Relaxed structures from a DFT study of gaseous RhO2; name: rhodium dioxide

They can include metastable forms and fragments. An ion may have rearranged or come apart. Learned potentials proposed many of the starting structures.

The neutral form of RhO2 (2 O and 1 Rh atoms, doublet), relaxed in ωB97X-D3(BJ):
3
pbc="F F F"
Rh -0.072 -0.201 0.151
O 1.543 -0.036 0.477
O -1.471 0.237 -0.627

The cation of RhO2 (2 O and 1 Rh atoms, charge +1, singlet), relaxed in ωB97X-D3(BJ):
3
pbc="F F F"
Rh -0.089 -0.26 0.178
O 1.516 -0.007 0.448
O -1.427 0.268 -0.626

The anion of RhO2 (2 O and 1 Rh atoms, charge -1, singlet), relaxed in ωB97X-D3(BJ):
3
pbc="F F F"
Rh 0.001 -0.095 0.208
O -1.378 0.885 0.288
O 1.377 -0.79 -0.496
